Relaxed structures: I-42m Cu2CdSnTe4(001) on F-43m SiC(100)

1 cell of Cu2CdSnTe4(001) on 4 of SiC(100), with [100] along [01-1]; the film is strained by −1.0% and −1.0% in the plane and +1.4% along its normal. The learned potential PET-MAD placed the film on the substrate, for up to three pairs of terminations. DFT then relaxed up to 6 Å on each side of the interface, with the rest of the substrate held and the rest of the film rigid, and the same atoms of each slab alone.

The strained slab of I-42m Cu2CdSnTe4(001) alone (4 Cd, 8 Cu, 4 Sn and 16 Te atoms), relaxed in r2SCAN+rVV10:
32
Lattice="0 6.1523 0 -6.1523 0 0 0 0 35.84" pbc="T T F"
Te -5.566 1.434 6.758
Cu -1.163 3.093 6.768
Te -2.913 4.752 6.76
Cd -1.162 0.016 8.49
Sn -4.239 3.091 8.571
Te -2.693 1.556 10.315
Te -5.787 4.624 10.314
Cu -4.241 0.014 11.661
Cu -1.164 3.09 11.661
Te -5.789 1.542 13.019
Te -2.692 4.639 13.019
Sn -1.165 0.015 14.792
Cd -4.241 3.091 14.792
Te -2.693 1.543 16.565
Te -5.789 4.639 16.565
Cu -4.24 0.014 17.923
Cu -1.165 3.09 17.923
Te -5.769 1.562 19.281
Te -2.713 4.618 19.281
Cd -1.165 0.015 21.054
Sn -4.241 3.091 21.054
Te -2.713 1.563 22.828
Te -5.769 4.619 22.828
Cu -4.241 0.014 24.186
Cu -1.164 3.09 24.186
Te -5.777 1.543 25.535
Te -2.713 4.632 25.536
Sn -1.171 0.012 27.284
Cd -4.244 3.079 27.364
Cu -4.234 0.044 29.077
Te -2.463 1.689 29.083
Te -5.978 4.522 29.083

The interface (36 C, 4 Cd, 8 Cu, 36 Si, 4 Sn and 16 Te atoms), relaxed in r2SCAN+rVV10:
104
Lattice="0 6.1523 0 -6.1523 0 0 0 0 57.6" pbc="T T F"
Si -4.624 1.548 6.739
Si -1.548 4.625 6.739
C -4.614 0.67 8.379
C -4.614 2.413 8.382
C -1.538 3.746 8.379
C -1.538 5.489 8.382
Si -3.078 0.002 9.32
Si 0 0.004 9.319
Si -3.076 3.081 9.319
Si -0.002 3.078 9.32
C -2.994 1.541 10.424
C -0.082 1.541 10.425
C -6.071 4.617 10.424
C -3.158 4.617 10.425
Si -4.615 1.541 11.486
Si -1.539 4.617 11.486
Si -1.538 1.54 11.556
Si -4.615 4.616 11.556
C -4.615 0.017 12.606
C -4.615 3.063 12.606
C -1.538 3.093 12.606
C -1.538 6.139 12.606
Si -3.076 0 13.691
Si 0 0 13.691
Si -3.076 3.076 13.691
Si 0 3.076 13.691
C -3.076 1.538 14.779
C 0 1.538 14.779
C -3.076 4.614 14.779
C 0 4.614 14.779
Si -4.614 1.538 15.867
Si -1.538 1.538 15.867
Si -4.614 4.614 15.867
Si -1.538 4.614 15.867
C -4.614 0 16.954
C -1.538 0 16.954
C -4.614 3.076 16.954
C -1.538 3.076 16.954
Si -3.076 0 18.042
Si 0 0 18.042
Si -3.076 3.076 18.042
Si 0 3.076 18.042
C -3.076 1.538 19.13
C 0 1.538 19.13
C -3.076 4.614 19.13
C 0 4.614 19.13
Si -4.614 1.538 20.217
Si -1.538 1.538 20.217
Si -4.614 4.614 20.217
Si -1.538 4.614 20.217
C -1.529 0.002 21.314
C -4.638 3.072 21.299
C -1.513 3.073 21.299
C -4.617 6.152 21.308
Si -3.075 3.064 22.321
Si -6.143 0.004 22.42
Si -3.077 0.002 22.384
Si -6.151 3.067 22.448
C -3.072 1.588 23.416
C -3.079 4.547 23.393
C -6.138 1.497 23.58
C 0 4.649 23.551
Si -1.614 1.531 24.595
Si -4.518 1.569 24.618
Si -4.534 4.622 24.561
Si -1.624 4.59 24.561
C -3.956 0.007 25.49
C -2.223 6.138 25.511
C -1.512 3.041 25.649
C -4.561 3.121 25.742
Si -6.151 3.269 26.527
Cu -2.992 3.403 26.994
Si -3.117 5.728 27.08
Te -0.761 4.351 28.618
Te -3.465 1.411 28.832
Sn -4.456 5.139 30.285
Cd -1.347 2.074 30.599
Te -5.74 0.691 32.194
Te -2.75 3.901 32.24
Cu -4.273 2.327 33.569
Cu -1.197 5.404 33.569
Te -2.724 0.799 34.927
Te -5.821 3.855 34.927
Sn -1.197 2.328 36.7
Cd -4.273 5.404 36.7
Te -5.821 0.799 38.473
Te -2.725 3.856 38.473
Cu -4.273 2.327 39.831
Cu -1.197 5.403 39.831
Te -2.745 0.779 41.189
Te -5.801 3.876 41.189
Cd -1.197 2.328 42.962
Sn -4.273 5.404 42.962
Te -5.801 0.779 44.736
Te -2.745 3.876 44.736
Cu -4.273 2.327 46.094
Cu -1.197 5.404 46.093
Te -2.725 0.788 47.443
Te -5.814 3.876 47.444
Sn -1.194 2.333 49.192
Cd -4.262 5.407 49.272
Te -5.704 0.988 50.991
Te -2.872 3.626 50.991
Cu -1.226 5.397 50.984
